Relaxed structures: P42/mnm SnO2(101) on P21/m TiS3(001)

3 cells of SnO2(101) on 5 of TiS3(001), with [010] along [100]; the film is strained by +5.0% and −1.1% in the plane and −1.5% along its normal. The learned potential PET-MAD placed the film on the substrate, for up to three pairs of terminations. DFT then relaxed up to 6 Å on each side of the interface, with the rest of the substrate held and the rest of the film rigid, and the same atoms of each slab alone.

The interface (84 O, 90 S, 42 Sn and 30 Ti atoms), relaxed in r2SCAN+rVV10:
246
Lattice="0 4.9879 0 -17.0142 0 0 0 0 56" pbc="T T F"
S -16.169 1.92 6.641
S -12.767 1.92 6.641
S -9.364 1.92 6.641
S -5.961 1.92 6.641
S -2.558 1.92 6.641
S -16.159 4.876 6.637
S -12.756 4.876 6.637
S -9.353 4.876 6.637
S -5.95 4.876 6.637
S -2.547 4.876 6.637
Ti -14.462 0.905 8.137
Ti -11.059 0.905 8.137
Ti -7.656 0.905 8.137
Ti -4.253 0.905 8.137
Ti -0.851 0.905 8.137
S -14.462 3.399 9.037
S -11.059 3.399 9.037
S -7.656 3.399 9.037
S -4.253 3.399 9.037
S -0.85 3.399 9.037
S -16.163 0.9 9.901
S -12.76 0.9 9.901
S -9.357 0.9 9.901
S -5.954 0.9 9.901
S -2.551 0.9 9.901
Ti -16.163 3.394 10.797
Ti -12.761 3.394 10.797
Ti -9.358 3.394 10.797
Ti -5.955 3.394 10.797
Ti -2.552 3.394 10.797
S -14.462 2.369 12.286
S -11.059 2.369 12.286
S -7.656 2.369 12.286
S -4.253 2.369 12.286
S -0.851 2.369 12.286
S -14.462 4.398 12.313
S -11.059 4.398 12.313
S -7.656 4.398 12.313
S -4.253 4.398 12.313
S -0.851 4.398 12.313
S -16.163 1.03 15.347
S -12.761 1.03 15.347
S -9.358 1.03 15.347
S -5.955 1.03 15.347
S -2.552 1.03 15.347
S -16.163 3.06 15.375
S -12.761 3.06 15.375
S -9.358 3.06 15.375
S -5.955 3.06 15.375
S -2.552 3.06 15.375
Ti -14.462 2.034 16.863
Ti -11.059 2.034 16.863
Ti -7.656 2.034 16.863
Ti -4.253 2.034 16.863
Ti -0.851 2.034 16.863
S -14.462 4.532 17.761
S -11.059 4.532 17.761
S -7.656 4.532 17.761
S -4.253 4.532 17.761
S -0.851 4.532 17.761
S -16.163 2.034 18.637
S -12.761 2.034 18.637
S -9.358 2.034 18.637
S -5.955 2.034 18.637
S -2.552 2.034 18.637
Ti -16.163 4.531 19.534
Ti -12.761 4.531 19.534
Ti -9.358 4.531 19.534
Ti -5.955 4.531 19.534
Ti -2.552 4.531 19.534
S -14.462 0.547 21.05
S -11.059 0.547 21.05
S -7.656 0.547 21.05
S -4.253 0.547 21.05
S -0.851 0.547 21.05
S -14.462 3.506 21.023
S -11.059 3.506 21.023
S -7.656 3.506 21.023
S -4.253 3.506 21.023
S -0.851 3.506 21.023
S -16.163 2.167 24.084
S -12.761 2.167 24.084
S -9.358 2.167 24.084
S -5.955 2.167 24.084
S -2.552 2.167 24.084
S -16.163 4.196 24.111
S -12.761 4.196 24.111
S -9.358 4.196 24.111
S -5.955 4.196 24.111
S -2.552 4.196 24.111
Ti -14.462 3.171 25.6
Ti -11.059 3.171 25.6
Ti -7.656 3.171 25.6
Ti -4.253 3.171 25.6
Ti -0.851 3.171 25.6
S -11.061 0.641 26.499
S -0.85 0.648 26.494
S -14.463 0.719 26.496
S -7.654 0.696 26.499
S -4.255 0.693 26.499
S -16.163 3.178 27.368
S -12.764 3.172 27.369
S -9.358 3.167 27.369
S -5.952 3.156 27.374
S -2.55 3.167 27.368
Ti -16.166 0.7 28.268
Ti -12.768 0.678 28.27
Ti -9.355 0.662 28.268
Ti -5.947 0.68 28.277
Ti -2.544 0.661 28.268
S -11.071 1.824 29.552
S -0.858 1.831 29.593
S -14.495 4.526 29.573
S -7.63 4.529 29.586
S -4.252 4.53 29.624
S -7.694 1.554 29.941
S -4.172 1.555 29.931
S -14.477 1.529 30.004
S -11.109 4.824 30.004
S -0.819 4.819 29.972
O -16.517 2.928 32.109
O -13.674 3.544 32.147
O -2.387 3.476 32.118
O -10.89 2.835 32.207
O -5.269 2.953 32.181
O -8.11 3.589 32.233
Sn -14.911 2.126 32.928
Sn -0.761 4.294 32.922
Sn -9.262 2.124 33.017
Sn -3.627 2.137 32.957
Sn -12.071 4.308 32.969
Sn -6.465 4.318 33.028
O -16.061 0.418 33.6
O -10.36 0.385 33.634
O -4.735 0.433 33.627
O -13.204 1.038 33.616
O -1.901 1.011 33.604
O -7.541 1.063 33.639
O -14.732 2.908 34.802
O -3.389 2.914 34.816
O -11.898 3.53 34.834
O -0.553 3.518 34.793
O -9.063 2.897 34.868
O -6.228 3.536 34.866
Sn -13.052 1.945 35.514
Sn -7.37 1.943 35.544
Sn -1.694 1.941 35.5
Sn -15.882 4.489 35.499
Sn -10.218 4.489 35.535
Sn -4.524 4.497 35.523
O -14.203 0.412 36.289
O -8.526 0.408 36.296
O -2.853 0.42 36.294
O -11.367 1.036 36.293
O -5.688 1.032 36.298
O -0.023 1.028 36.288
O -15.743 3.526 37.349
O -10.071 3.526 37.349
O -4.4 3.526 37.349
O -12.902 2.908 37.35
O -7.231 2.908 37.35
O -1.56 2.908 37.35
Sn -16.913 1.972 38.131
Sn -11.242 1.972 38.131
Sn -5.571 1.972 38.131
Sn -14.077 4.466 38.133
Sn -8.405 4.466 38.133
Sn -2.734 4.466 38.133
O -12.41 0.416 38.915
O -6.738 0.416 38.915
O -1.067 0.416 38.915
O -15.251 1.036 38.912
O -9.58 1.036 38.912
O -3.909 1.036 38.912
O -16.8 2.908 39.968
O -11.129 2.908 39.968
O -5.458 2.908 39.968
O -13.969 3.526 39.967
O -8.298 3.526 39.967
O -2.627 3.526 39.967
Sn -15.14 1.972 40.749
Sn -9.469 1.972 40.749
Sn -3.797 1.972 40.749
Sn -12.304 4.466 40.75
Sn -6.632 4.466 40.75
Sn -0.961 4.466 40.75
O -16.308 0.416 41.533
O -10.637 0.416 41.533
O -4.965 0.416 41.533
O -13.478 1.036 41.529
O -7.807 1.036 41.529
O -2.135 1.036 41.529
O -15.027 2.908 42.586
O -9.356 2.908 42.586
O -3.685 2.908 42.586
O -12.196 3.526 42.584
O -6.525 3.526 42.584
O -0.854 3.526 42.584
Sn -13.367 1.972 43.367
Sn -7.696 1.972 43.367
Sn -2.024 1.972 43.367
Sn -16.202 4.466 43.368
Sn -10.531 4.466 43.368
Sn -4.859 4.466 43.368
O -11.705 1.036 44.147
O -6.034 1.036 44.147
O -0.362 1.036 44.147
O -14.535 0.416 44.151
O -8.864 0.416 44.151
O -3.192 0.416 44.151
O -13.24 2.913 45.201
O -7.569 2.913 45.201
O -1.897 2.913 45.201
O -16.077 3.527 45.201
O -10.405 3.527 45.201
O -4.734 3.527 45.201
Sn -11.567 2.004 45.985
Sn -5.895 2.004 45.985
Sn -0.224 2.004 45.985
Sn -14.401 4.433 45.985
Sn -8.729 4.433 45.985
Sn -3.058 4.433 45.985
O -12.724 0.425 46.668
O -7.053 0.425 46.668
O -1.381 0.425 46.668
O -15.557 1.027 46.664
O -9.886 1.027 46.664
O -4.215 1.027 46.664
O -11.378 2.91 47.883
O -5.707 2.91 47.883
O -0.035 2.91 47.883
O -14.215 3.53 47.884
O -8.544 3.53 47.884
O -2.873 3.53 47.884
Sn -15.344 1.784 48.533
Sn -9.672 1.784 48.533
Sn -4.001 1.784 48.533
Sn -12.51 4.651 48.535
Sn -6.839 4.651 48.535
Sn -1.167 4.651 48.535
O -16.561 0.399 49.37
O -10.89 0.399 49.37
O -5.218 0.399 49.37
O -13.725 1.049 49.371
O -8.053 1.049 49.371
O -2.382 1.049 49.371

The strained slab of P42/mnm SnO2(101) alone (84 O and 42 Sn atoms), relaxed in r2SCAN+rVV10:
126
Lattice="0 4.9879 0 -17.0142 0 0 0 0 30.72" pbc="T T F"
O -16.541 2.887 6.745
O -10.869 2.887 6.746
O -5.198 2.887 6.745
O -13.705 3.534 6.746
O -8.033 3.534 6.745
O -2.362 3.534 6.745
Sn -14.922 2.151 7.577
Sn -9.25 2.151 7.578
Sn -3.579 2.151 7.577
Sn -12.086 4.27 7.578
Sn -6.414 4.27 7.578
Sn -0.743 4.27 7.577
O -16.061 0.407 8.23
O -10.39 0.408 8.23
O -4.718 0.408 8.23
O -13.227 1.026 8.23
O -7.554 1.025 8.23
O -1.883 1.025 8.23
O -14.722 2.911 9.44
O -9.05 2.911 9.441
O -3.379 2.911 9.44
O -11.886 3.51 9.441
O -6.214 3.509 9.441
O -0.543 3.51 9.44
Sn -13.04 1.931 10.129
Sn -7.368 1.931 10.129
Sn -1.697 1.932 10.129
Sn -15.876 4.489 10.129
Sn -10.205 4.49 10.129
Sn -4.533 4.489 10.129
O -14.199 0.411 10.908
O -8.528 0.411 10.908
O -2.856 0.412 10.908
O -11.364 1.021 10.907
O -5.692 1.021 10.907
O -0.021 1.021 10.907
O -12.9 2.901 11.961
O -7.228 2.901 11.961
O -1.557 2.901 11.961
O -15.74 3.519 11.959
O -10.069 3.519 11.959
O -4.397 3.519 11.959
Sn -16.911 1.965 12.742
Sn -11.239 1.965 12.742
Sn -5.568 1.965 12.742
Sn -14.074 4.459 12.743
Sn -8.403 4.459 12.743
Sn -2.731 4.459 12.743
O -12.407 0.409 13.526
O -6.736 0.409 13.526
O -1.064 0.409 13.526
O -15.249 1.029 13.522
O -9.577 1.029 13.522
O -3.906 1.029 13.522
O -16.798 2.901 14.579
O -11.127 2.901 14.579
O -5.455 2.901 14.579
O -13.967 3.519 14.577
O -8.296 3.519 14.577
O -2.624 3.519 14.577
Sn -15.138 1.965 15.36
Sn -9.466 1.965 15.36
Sn -3.795 1.965 15.36
Sn -12.301 4.459 15.361
Sn -6.63 4.459 15.361
Sn -0.958 4.459 15.361
O -16.305 0.409 16.143
O -10.634 0.409 16.143
O -4.963 0.409 16.143
O -13.475 1.029 16.14
O -7.804 1.029 16.14
O -2.133 1.029 16.14
O -15.025 2.901 17.197
O -9.353 2.901 17.197
O -3.682 2.901 17.197
O -12.194 3.519 17.195
O -6.522 3.519 17.195
O -0.851 3.519 17.195
Sn -13.365 1.965 17.977
Sn -7.693 1.965 17.977
Sn -2.022 1.965 17.977
Sn -16.199 4.459 17.979
Sn -10.528 4.459 17.979
Sn -4.857 4.459 17.979
O -14.532 0.409 18.761
O -8.861 0.409 18.761
O -3.19 0.409 18.761
O -11.702 1.029 18.758
O -6.031 1.029 18.758
O -0.36 1.029 18.758
O -13.237 2.905 19.812
O -7.566 2.905 19.812
O -1.895 2.905 19.812
O -16.074 3.519 19.812
O -10.403 3.519 19.812
O -4.731 3.519 19.812
Sn -11.564 1.997 20.595
Sn -5.893 1.997 20.595
Sn -0.221 1.997 20.595
Sn -14.398 4.426 20.595
Sn -8.727 4.426 20.595
Sn -3.056 4.426 20.595
O -12.721 0.418 21.279
O -7.05 0.418 21.279
O -1.379 0.418 21.279
O -15.555 1.019 21.275
O -9.883 1.019 21.275
O -4.212 1.019 21.275
O -11.375 2.903 22.493
O -5.704 2.903 22.493
O -0.033 2.903 22.493
O -14.213 3.523 22.494
O -8.541 3.523 22.494
O -2.87 3.523 22.494
Sn -15.341 1.777 23.143
Sn -9.67 1.777 23.143
Sn -3.998 1.777 23.143
Sn -12.508 4.644 23.146
Sn -6.836 4.644 23.146
Sn -1.165 4.644 23.146
O -16.559 0.392 23.98
O -10.887 0.392 23.98
O -5.216 0.392 23.98
O -13.722 1.041 23.982
O -8.051 1.041 23.982
O -2.38 1.041 23.982
